Relaxed surfaces of Se2VGd2O2 (R-3m)

Miller indices refer to the conventional cell with roughly a = 3.9 Å, c = 58.9 Å. A slab's termination, or an adsorbate's site, needn't be the most stable one. Unless it was free, the lattice is the bulk crystal's, which may come from another functional.

A (0001) slab (8 Gd, 8 O, 8 Se and 4 V atoms), relaxed in r2SCAN with the first 18 atoms held:
28
Lattice="3.8825 0 0 0 6.7246 0 0 0 34.9594" pbc="T T F"
V 0 0 12.021
V 1.941 3.362 12.021
Se 0 2.242 13.461
Se 1.941 5.604 13.461
Gd 1.941 1.121 15.479
Gd 0 4.483 15.479
O 0 0 16.065
O 1.941 3.362 16.065
O 1.941 1.121 17.782
O 0 4.483 17.782
Gd 0 0 18.369
Gd 1.941 3.362 18.369
Se 0 2.242 20.365
Se 1.941 5.604 20.365
Gd 1.941 1.121 22.361
Gd 0 4.483 22.361
O 0 0 22.948
O 1.941 3.362 22.948
Se 0 0.154 7.748
V 1.941 5.9 9.157
V 0 2.001 9.408
Se 0 4.451 10.443
Se 1.941 1.14 10.717
O 1.941 1.027 24.62
O 0 4.583 24.799
Gd 0 0.065 25.196
Gd 1.941 3.219 25.34
Se 0 2.154 27.103

A (10-14) slab (16 Gd, 16 O, 16 Se and 8 V atoms), relaxed in r2SCAN with the first 24 atoms held:
56
Lattice="3.8825 0 0 0 20.0861 0 0 0 30.228" pbc="T T F"
Gd 1.941 4.03 12.381
V 0 17.676 12.706
Gd 0 7.097 12.828
O 0 4.851 13.343
Se 1.941 9.293 13.475
Se 1.941 19.336 13.475
O 0 13.734 13.608
Gd 0 11.488 14.122
V 0 0.909 14.245
Gd 1.941 14.555 14.57
Se 1.941 2.562 15.016
O 0 7.025 15.144
O 1.941 12.311 15.084
Se 0 16.773 15.212
Gd 0 4.78 15.658
V 1.941 18.426 15.983
Gd 1.941 7.848 16.106
O 1.941 5.601 16.62
Se 0 0 16.753
Se 0 10.043 16.753
O 1.941 14.485 16.886
Gd 1.941 12.238 17.4
V 1.941 1.66 17.522
Gd 0 15.306 17.847
Se 1.941 1.622 7.772
V 0 0.304 8.663
O 0 5.625 8.772
Gd 0 3.509 9.169
Gd 1.941 6.451 9.582
Se 0 8.7 9.988
O 1.941 4.15 10.128
Se 0 18.547 10.225
O 1.941 12.915 10.51
Gd 1.941 10.766 10.939
V 1.941 0.017 10.997
Gd 0 13.764 11.322
Se 0 1.787 11.645
O 1.941 6.306 11.861
O 0 11.513 11.887
Se 1.941 15.995 11.975
Se 0 3.34 18.253
O 1.941 7.823 18.341
O 0 13.029 18.367
Se 1.941 17.548 18.583
Gd 1.941 5.571 18.906
V 0 19.319 19.229
Gd 0 8.57 19.289
O 0 6.42 19.718
Se 1.941 0.789 20.004
O 0 15.186 20.101
Se 1.941 10.635 20.24
Gd 0 12.884 20.646
Gd 1.941 15.827 21.06
O 1.941 13.711 21.456
V 1.941 19.033 21.565
Se 0 17.715 22.457

A (0001) slab (4 Gd, 4 O, 4 Se and 2 V atoms, net moment 1.8 μB), relaxed in r2SCAN with the first 7 atoms held:
14
Lattice="3.8825 0 0 -1.9412 3.3623 0 0 0 32.9407" pbc="T T F"
V 0 0 12.021
Se 0 2.242 13.461
Gd 1.941 1.121 15.479
O 0 0 16.065
O 1.941 1.121 17.782
Gd 0 0 18.369
Se 0 2.242 20.365
Se 0 0 7.773
V 0 2.242 8.908
Se 1.941 1.121 10.58
Gd 1.941 1.121 22.346
O 0 0 22.942
O 1.941 1.121 24.668
Gd 0 0 25.196

A (1 0 -1 16) slab (20 Gd, 20 O, 20 Se and 10 V atoms, net moment 3.4 μB), relaxed in r2SCAN with the first 38 atoms held:
70
Lattice="3.8825 0 0 0 26.5504 0 0 0 30.1512" pbc="T T F"
Gd 1.941 23.354 12.112
Gd 1.941 6.42 12.423
O 0 24.543 12.543
Se 0 21.108 12.649
V 1.941 19.29 12.795
Se 0 4.191 12.945
O 0 7.61 12.853
Se 0 17.467 12.945
O 0 0.773 13.036
V 1.941 15.643 13.095
Se 0 13.825 13.241
O 0 10.39 13.347
Gd 1.941 1.963 13.466
Gd 1.941 11.579 13.778
Gd 0 25.625 14.592
Gd 0 8.691 14.903
O 1.941 0.263 15.023
Se 1.941 23.379 15.129
O 1.941 9.881 15.333
V 0 21.561 15.274
Se 1.941 6.462 15.424
Se 1.941 19.738 15.424
O 1.941 3.044 15.516
V 0 17.914 15.575
Se 1.941 16.096 15.72
O 1.941 12.661 15.826
Gd 0 4.234 15.946
Gd 0 13.85 16.257
Gd 1.941 1.345 17.071
Gd 1.941 10.962 17.382
O 0 2.534 17.502
Se 0 25.65 17.608
O 0 12.152 17.812
V 1.941 23.832 17.754
Se 0 8.733 17.904
Se 0 22.008 17.904
O 0 5.314 17.995
V 1.941 20.185 18.054
Se 0 16.445 7.69
Se 0 12.938 7.946
V 1.941 14.831 8.142
Se 0 9.246 8.215
V 1.941 11.058 8.275
O 0 5.822 8.586
Gd 1.941 6.944 8.862
Gd 0 4.148 10.03
V 0 17.089 10.072
Se 1.941 1.889 10.256
Se 1.941 18.67 10.254
O 1.941 5.301 10.48
V 0 13.352 10.581
Se 1.941 15.191 10.569
O 1.941 25.037 10.689
Se 1.941 11.556 10.787
O 1.941 8.091 10.86
Gd 0 26.173 10.985
Gd 0 9.289 11.25
O 0 14.957 18.209
Gd 1.941 6.52 18.38
Se 0 18.368 18.428
Gd 1.941 16.106 18.612
Gd 0 3.645 19.472
Gd 0 13.336 19.815
O 1.941 4.892 20.05
O 1.941 14.437 20.084
O 1.941 7.701 20.335
Se 1.941 11.082 20.621
Gd 0 8.874 20.765
Gd 1.941 6.139 21.912
O 0 7.18 22.252

A (10-17) slab (16 Gd, 16 O, 16 Se and 8 V atoms, net moment 1.4 μB), relaxed in r2SCAN with the first 23 atoms held:
56
Lattice="3.8825 0 0 -1.9412 21.0927 0 0 0 27.4237" pbc="T T F"
Se 1.941 4.763 11.819
O 1.941 16.831 11.813
Gd 0 7.053 12.108
Gd 1.941 10.153 12.074
Se 0 12.422 12.372
Gd 0 17.791 12.635
Gd 1.941 14.692 12.67
O 1.941 8.014 12.931
Se 1.941 20.082 12.925
V 1.941 0.742 13.43
O 0 15.654 13.492
Se 0 2.501 13.932
V 1.941 4.26 14.435
O 1.941 10.441 14.373
Se 0 6.013 14.94
O 0 18.081 14.934
Gd 1.941 8.304 15.229
Gd 0 11.404 15.195
Se 1.941 13.673 15.493
Gd 0 15.942 15.791
Gd 1.941 19.042 15.756
Se 1.941 0.24 16.046
O 0 9.264 16.052
Se 0 0.286 7.688
O 1.941 7.899 8.326
V 1.941 1.675 8.369
Se 0 3.636 8.553
O 0 15.494 8.881
Gd 0 8.872 8.965
Se 1.941 11.213 9.042
Gd 1.941 5.847 9.095
Gd 1.941 16.471 9.537
Gd 0 13.438 9.632
Se 0 18.781 9.779
O 0 6.741 9.907
V 1.941 20.52 10.179
O 1.941 14.337 10.462
Se 1.941 1.274 10.846
V 0 3.04 11.208
O 0 9.195 11.249
V 0 2.029 16.497
O 1.941 16.871 16.626
Se 1.941 3.803 17.082
O 0 11.745 17.409
V 0 5.684 17.488
O 1.941 19.306 17.985
Se 1.941 7.278 18.164
Gd 1.941 12.669 18.221
Gd 0 9.659 18.327
Gd 0 20.124 18.839
Se 0 14.82 18.857
Gd 1.941 17.144 18.898
O 1.941 10.591 18.989
V 1.941 2.279 19.086
O 0 18.075 19.554
Se 0 1.011 20.048
